Relaxed crystal structures

Nb2CoP (P21/m), relaxed in r2SCAN:
{"group": "P2_1/m", "cell": {"a": 4.967, "b": 3.515, "c": 7.062, "beta": 110.52}, "sites": [["Nb", "2e", 0.225, 0.25, 0.4262], ["Nb", "2e", 0.7247, 0.25, 0.9264], ["Co", "2e", 0.6439, 0.25, 0.2925], ["P", "2e", 0.1439, 0.25, 0.7866]]}

NbCo7P24 (R-3), relaxed in r2SCAN:
{"group": "R-3", "cell": {"a": 11.119, "c": 13.362}, "sites": [["Nb", "3a", 0, 0, 0], ["Co", "3b", 0, 0, 0.5], ["Co", "9e", 0.5, 0, 0], ["Co", "9d", 0.5, 0, 0.5], ["P", "18f", -0.1807, 0.0256, -0.0888], ["P", "18f", -0.2693, 0.1237, 0.0161], ["P", "18f", -0.0704, 0.2152, -0.1816], ["P", "18f", -0.1686, 0.3167, -0.0803]]}

Co7P25 (R-3), relaxed in r2SCAN:
{"group": "R-3", "cell": {"a": 10.984, "c": 13.327}, "sites": [["P", "3a", 0, 0, 0], ["Co", "3b", 0, 0, 0.5], ["Co", "9e", 0.5, 0, 0], ["Co", "9d", 0.5, 0, 0.5], ["P", "18f", -0.1764, 0.0226, -0.0876], ["P", "18f", -0.2679, 0.1223, 0.0153], ["P", "18f", -0.0694, 0.2135, -0.1819], ["P", "18f", -0.1684, 0.3153, -0.0806]]}

Co15P49 (R-3), relaxed in r2SCAN:
{"group": "R-3", "cell": {"a": 10.926, "c": 26.659}, "sites": [["P", "3a", 0, 0, 0], ["Co", "3b", 0, 0, 0.5], ["Co", "6c", 0, 0, 0.2496], ["Co", "9e", 0.5, 0, 0], ["Co", "9d", 0.5, 0, 0.5], ["Co", "18f", 0.4996, -0.0006, 0.2501], ["P", "18f", 0.1764, -0.0226, -0.0441], ["P", "18f", 0.1644, -0.0191, 0.4574], ["P", "18f", 0.2677, -0.1227, 0.0079], ["P", "18f", 0.2657, -0.1197, 0.5076], ["P", "18f", 0.0686, -0.2137, -0.0911], ["P", "18f", 0.0681, -0.2131, 0.4088], ["P", "18f", 0.1685, -0.3157, -0.0405], ["P", "18f", 0.1688, -0.3141, 0.4596]]}

CoP2 (P21/c), relaxed in r2SCAN:
{"group": "P2_1/c", "cell": {"a": 5.52, "b": 5.523, "c": 5.586, "beta": 114.34}, "sites": [["Co", "4e", 0.2721, 0.0018, 0.2878], ["P", "4e", 0.3395, 0.372, 0.1814], ["P", "4e", 0.1576, 0.6262, 0.3673]]}

CoP2 (P21212), relaxed in r2SCAN:
{"group": "P2_12_12", "cell": {"a": 4.726, "b": 5.529, "c": 5.96}, "sites": [["Co", "2a", 0, 0, 0.3523], ["Co", "2a", 0, 0, 0.8978], ["P", "4c", 0.1728, 0.3675, 0.8752], ["P", "4c", 0.1897, 0.3769, 0.3732]]}

CoP2 (Pa-3), relaxed in r2SCAN:
{"group": "Pa-3", "cell": {"a": 5.415}, "sites": [["Co", "4a", 0, 0, 0], ["P", "8c", 0.3835, 0.3835, 0.3835]]}

CoP2 (P21/c), relaxed in r2SCAN:
{"group": "P2_1/c", "cell": {"a": 12.716, "b": 5.523, "c": 5.544, "beta": 94.27}, "sites": [["Co", "2a", 0, 0, 0], ["Co", "4e", 0.2121, 0.4988, 0.0411], ["Co", "4e", 0.3929, 0.4985, 0.3063], ["P", "4e", 0.0442, 0.6258, 0.1242], ["P", "4e", 0.1633, 0.1211, 0.1531], ["P", "4e", 0.2388, 0.8692, 0.9121], ["P", "4e", 0.3647, 0.1295, 0.4354], ["P", "4e", 0.437, 0.8741, 0.1889]]}

CoP2 (P21/c), relaxed in r2SCAN:
{"group": "P2_1/c", "cell": {"a": 33.09, "b": 5.523, "c": 5.571, "beta": 97.78}, "sites": [["Co", "2a", 0, 0, 0], ["Co", "4e", 0.0819, 0.499, 0.0702], ["Co", "4e", 0.1518, 0.4982, 0.3602], ["Co", "4e", 0.2349, 0.5014, 0.7794], ["Co", "4e", 0.3049, 0.4983, 0.0746], ["Co", "4e", 0.3883, 0.5017, 0.4945], ["Co", "4e", 0.4583, 0.4983, 0.7898], ["P", "4e", 0.017, 0.6258, 0.1309], ["P", "4e", 0.0632, 0.1211, 0.1755], ["P", "4e", 0.0921, 0.8695, 0.9441], ["P", "4e", 0.1409, 0.1291, 0.4859], ["P", "4e", 0.1687, 0.8741, 0.2482], ["P", "4e", 0.2173, 0.1262, 0.8912], ["P", "4e", 0.2452, 0.8719, 0.654], ["P", "4e", 0.2944, 0.1282, 0.1997], ["P", "4e", 0.3224, 0.8736, 0.9625], ["P", "4e", 0.3707, 0.1264, 0.6064], ["P", "4e", 0.3986, 0.8719, 0.3692], ["P", "4e", 0.4479, 0.1281, 0.9151], ["P", "4e", 0.4758, 0.8736, 0.6778]]}

CoP2 (Pbca), relaxed in r2SCAN:
{"group": "Pbca", "cell": {"a": 10.05, "b": 5.529, "c": 5.543}, "sites": [["Co", "8c", 0.8864, -0.0022, 0.8832], ["P", "8c", 0.9218, 0.3657, 0.7472], ["P", "8c", 0.825, 0.6195, 0.0002]]}

CoP2 (P21/c), relaxed in r2SCAN:
{"group": "P2_1/c", "cell": {"a": 12.916, "b": 5.53, "c": 5.592, "beta": 103.58}, "sites": [["Co", "2a", 0, 0, 0], ["Co", "4e", 0.191, -0.0005, 0.3541], ["Co", "4e", 0.4084, 0.0018, 0.8307], ["P", "4e", 0.0335, 0.3721, 0.8865], ["P", "4e", 0.1627, 0.6282, 0.4697], ["P", "4e", 0.2368, 0.3736, 0.2521], ["P", "4e", 0.3631, 0.6262, 0.9322], ["P", "4e", 0.4356, 0.3723, 0.7116]]}

CoP (Pnma), relaxed in PBEsol:
{"group": "Pnma", "cell": {"a": 5.004, "b": 3.231, "c": 5.47}, "sites": [["Co", "4c", 0.0017, 0.25, 0.1955], ["P", "4c", 0.1901, 0.25, 0.5826]]}
